Relaxed surfaces of AlGa2InO6 (Pna21)

Miller indices refer to the conventional cell with roughly a = 5.1 Å, b = 8.8 Å, c = 9.4 Å. A slab's termination, or an adsorbate's site, needn't be the most stable one. Unless it was free, the lattice is the bulk crystal's, which may come from another functional.

A (120) slab (24 Al, 48 Ga, 24 In and 144 O atoms), relaxed in r2SCAN with the first 78 atoms held:
240
Lattice="9.5793 0 0 0 13.5448 0 0 0 35.1417" pbc="T T F"
O 6.067 0.378 14.441
O 3.46 4.876 14.385
In 9.544 7.907 14.495
O 1.032 3.34 14.643
O 6.157 3.529 14.805
Al 4.833 12.392 14.817
O 3.784 8.098 14.896
O 8.25 12.232 14.872
O 8.574 1.599 15.125
In 4.754 2.028 15.241
O 3.819 10.762 15.324
O 1.032 6.111 15.38
Ga 1.982 10.602 15.379
Ga 7.513 10.613 15.393
O 6.157 6.304 15.537
Ga 1.982 0.15 15.73
Ga 7.513 0.165 15.739
O 6.067 9.373 15.834
O 3.819 0.124 15.898
O 8.608 4.693 15.911
O 1.277 8.988 15.976
Ga 2.724 4.652 16.071
Ga 6.771 4.667 16.079
O 1.367 12.058 16.273
Ga 2.724 7.749 16.417
Ga 6.771 7.76 16.43
O 5.822 12.251 16.43
O 8.608 7.599 16.486
In 9.544 2.789 16.568
O 3.784 3.218 16.684
O 3.46 6.13 16.937
O 8.574 10.264 16.913
O 1.367 1.288 17.004
Al 0.044 5.97 16.992
O 5.822 1.477 17.167
In 4.754 10.455 17.315
O 1.277 4.439 17.369
O 8.25 13.486 17.425
Al 0.044 8.89 17.55
Al 4.833 13.46 17.592
O 3.46 8.864 17.717
O 6.067 4.367 17.773
In 9.544 11.895 17.827
O 1.032 7.328 17.975
Al 4.833 2.835 18.149
O 6.157 7.517 18.137
O 8.25 2.676 18.204
O 3.784 12.086 18.229
O 8.574 5.588 18.457
In 4.754 6.017 18.574
Ga 1.982 1.045 18.712
Ga 7.513 1.056 18.725
O 3.819 1.206 18.656
O 1.032 10.099 18.712
O 6.157 10.292 18.869
Ga 1.982 4.138 19.062
Ga 7.513 4.154 19.071
O 3.819 4.112 19.23
O 8.608 8.681 19.244
O 6.067 13.362 19.166
O 1.277 12.977 19.308
Ga 2.724 8.64 19.403
Ga 6.771 8.655 19.412
O 1.367 2.501 19.605
Ga 2.724 11.737 19.749
O 5.822 2.695 19.762
O 8.608 11.588 19.818
Ga 6.771 11.749 19.762
In 9.544 6.777 19.9
O 3.784 7.206 20.017
O 8.574 0.707 20.245
O 1.367 5.276 20.337
Al 0.044 9.958 20.325
O 3.46 10.118 20.269
O 5.822 5.465 20.499
In 4.754 0.898 20.647
O 1.277 8.427 20.701
O 8.25 3.929 20.757
O 4.464 0.248 7.121
O 5.445 3.319 7.165
Al 4.918 1.774 7.733
O 3.398 10.259 7.668
In 4.496 11.91 7.738
O 6.362 6.045 7.981
O 6.28 9.069 7.961
O 8.275 3.944 8.072
Al 5.178 4.712 8.144
O 0.122 6.701 8.291
O 3.675 5.817 8.421
Ga 8.119 5.671 8.556
In 5.058 7.645 8.626
O 6.379 11.894 8.695
O 3.662 2.48 8.799
Ga 1.821 5.882 8.884
O 6.206 1.426 9.069
Ga 1.932 2.561 9.096
Ga 7.312 2.959 9.183
Ga 6.855 10.16 9.223
O 1.404 11.784 9.162
O 8.696 10.089 9.262
O 1.177 1.032 9.448
O 1.313 4.188 9.435
Ga 2.798 10.267 9.404
Ga 6.92 13.312 9.704
In 0.037 8.267 9.844
O 5.692 4.169 9.853
O 3.893 8.759 9.996
Ga 2.345 13.114 10.042
O 8.692 13.099 10.003
Al 9.521 11.43 10.134
O 3.79 11.795 10.063
O 8.519 2.346 10.42
O 1.591 6.913 10.371
O 8.313 5.533 10.512
O 5.82 6.994 10.638
O 1.392 9.8 10.662
In 4.618 2.423 10.773
Al 0.001 0.921 10.917
O 3.463 0.771 11.02
O 6.171 9.942 11.054
In 0.012 4.004 11.183
Al 4.949 5.434 11.154
O 6.197 13.129 11.403
O 8.318 8.183 11.463
Al 4.879 8.42 11.502
O 3.71 4.145 11.562
O 1.236 13.128 11.624
O 8.752 11.094 11.774
Ga 7.551 6.565 11.899
In 4.863 11.584 11.883
O 1.062 2.269 12.069
Ga 2.042 6.607 12.1
O 3.867 6.734 12.057
O 6.16 2.302 12.184
Ga 7.618 9.691 12.317
Ga 2 9.665 12.396
O 6.148 5.319 12.534
O 3.847 9.707 12.532
O 8.632 0.722 12.613
Ga 2.683 0.568 12.729
Ga 6.787 0.659 12.738
O 1.27 5.026 12.664
O 1.42 8.045 13.009
Ga 2.649 3.708 13.131
Ga 6.812 3.707 13.129
O 5.82 8.282 13.121
O 8.626 3.625 13.166
In 9.562 12.33 13.254
O 3.814 12.738 13.333
O 3.494 2.1 13.541
O 8.582 6.28 13.503
Al 0.059 1.991 13.671
O 1.397 10.83 13.662
O 5.835 11.056 13.853
In 4.768 6.484 14.017
O 1.266 0.498 14.085
O 8.256 9.503 14.059
Al 0.033 4.924 14.216
Al 4.849 9.484 14.251
Al 4.823 3.881 20.926
Al 0.06 12.866 20.891
In 9.558 2.321 21.124
O 6.056 8.308 21.056
O 3.467 12.847 21.082
O 1.045 11.294 21.288
Al 4.849 6.815 21.47
O 6.187 11.52 21.48
O 3.793 2.526 21.639
O 8.284 6.705 21.6
O 8.603 9.612 21.809
In 4.773 10.02 21.888
O 1.031 0.523 22.021
Ga 2.022 5.099 22.012
Ga 7.439 5.097 22.011
O 3.837 5.18 21.975
O 6.21 0.76 22.133
Ga 1.997 8.146 22.404
Ga 7.473 8.237 22.413
O 6.06 3.779 22.478
O 3.842 8.083 22.528
O 1.359 3.486 22.608
O 8.637 12.643 22.609
Ga 6.79 12.685 22.746
Ga 2.829 12.659 22.825
Ga 6.832 2.199 23.041
O 1.371 6.503 22.958
O 8.657 2.071 23.085
O 5.852 6.536 23.073
Ga 2.761 2.241 23.242
In 0.073 10.767 23.259
O 3.962 11.257 23.368
O 6.026 9.222 23.518
Al 0.089 0.385 23.64
O 8.499 4.66 23.579
O 3.528 0.622 23.679
O 1.408 9.221 23.739
Al 0.159 3.372 23.987
In 4.802 4.801 23.959
O 8.252 8.034 24.122
O 1.381 12.408 24.088
Al 4.791 7.884 24.225
In 9.407 6.382 24.368
O 1.03 1.811 24.504
O 6.182 12.55 24.48
O 3.524 3.272 24.63
O 3.729 6.459 24.722
O 6.381 1.893 24.77
Al 4.732 10.92 25.007
O 8.682 0.046 25.146
Ga 7.135 9.236 25.099
O 3.903 9.251 25.138
O 8.58 10.555 25.078
In 4.827 0.539 25.298
O 0.903 4.636 25.289
Ga 2.13 9.038 25.437
O 6.103 4.617 25.706
O 5.967 7.774 25.694
Ga 7.588 12.083 25.738
Ga 2.066 12.19 25.919
O 3.906 12.261 25.88
Ga 2.522 5.847 25.959
Ga 6.722 6.244 26.046
O 6.193 10.566 25.979
O 1.416 7.38 26.073
Ga 6.611 2.924 26.257
O 8.452 6.325 26.343
O 1.59 10.457 26.447
In 0.269 1.16 26.516
Ga 3.329 3.134 26.586
O 8.464 2.988 26.72
O 4.911 2.105 26.851
Al 0.389 4.094 26.998
O 3.485 4.862 27.07
O 1.573 2.761 27.161
O 1.49 13.281 27.181
Al 0.128 7.031 27.409
In 9.286 10.44 27.404
O 8.187 12.091 27.474
O 0.655 5.487 27.977
O 9.253 8.557 28.021
